Computed properties of Fr6Se2IBr (P-6m2)

Fr6Se2IBr was modelled from Fr3OI (P63/mmc; itself a constructed crystal) by replacing 50% of the I by Br in an ordered pattern, then replacing O by Se.

r2SCAN: meta-GGA DFT (our DFT code), gave the structure
HSE06: hybrid DFT (VASP), relaxed for itself
PBEsol: plane-wave DFT (our DFT code), relaxed for itself

Computing times, on virtual CPUs of a shared Intel Xeon server
Method | k-points | One run
r2SCAN (our DFT code) | 4×4×4 | 2.6 min on 2 CPUs
PBEsol (our DFT code) | 4×4×4 | 3 min on 1 CPU
r2SCAN+D4 (our DFT code) | 4×4×4 | 1.7 min on 2 CPUs
MS-PBEl (VASP) | 4×4×4 | not given
HSE12 (VASP) | 2×2×2 | not given
HSE06 (VASP) | 2×2×2 | not given
One run is the wall time to compute the 10-atom cell from scratch, at fixed geometry with those k-points, plus any analysis of its bands, orbitals and charges, which differs between methods. Semilocal runs correct the energies, forces and stresses of HSE12 (VASP) and HSE06 (VASP) for a coarse k-mesh, and a single run's time leaves them out.

Spin-orbit coupling is left out of the properties listed below, though the crystal holds I. The formation energy's elemental references include the Br2 molecule and the I2 molecule. The HSE06 k-mesh is coarse, which can put its gap about 0.05 eV off.

data_Fr6Se2IBr
_symmetry_space_group_name_H-M 'P-6m2'
_symmetry_Int_Tables_number 187
_cell_length_a 8.698
_cell_length_b 8.698
_cell_length_c 9.066
_cell_angle_alpha 90
_cell_angle_beta 90
_cell_angle_gamma 120
loop_
_atom_site_label
_atom_site_fract_x
_atom_site_fract_y
_atom_site_fract_z
Se1 0 0 0.2503
Br1 0.3333 0.6667 0
I1 0.6667 0.3333 0.5
Fr1 0.3427 0.1713 0
Fr2 0.1715 0.3431 0.5

Band gap (eV): r2SCAN gives 1.74, HSE06 gives 2.13, PBEsol gives 1.41
Formation energy (eV/atom): r2SCAN gives −1.348, HSE06 gives −1.218, PBEsol gives −1.140
Volume per atom (Å³): r2SCAN gives 59.40, HSE06 gives 60.99, PBEsol gives 56.12
Harmonic-mean electron mass (m_e): r2SCAN gives 0.311, HSE06 gives 0.312, PBEsol gives 0.273
Long-wavelength refractive index: r2SCAN gives 1.77, PBEsol gives 1.90

In r2SCAN the valence edge is mainly Se p; the conduction edge is mainly Fr s. MS-PBEl in the program VASP disagrees on the volume per atom, giving 65.40 Å³.

At 0 K, r2SCAN finds it unstable, with imaginary vibration at the zone centre (down to 27i cm⁻¹).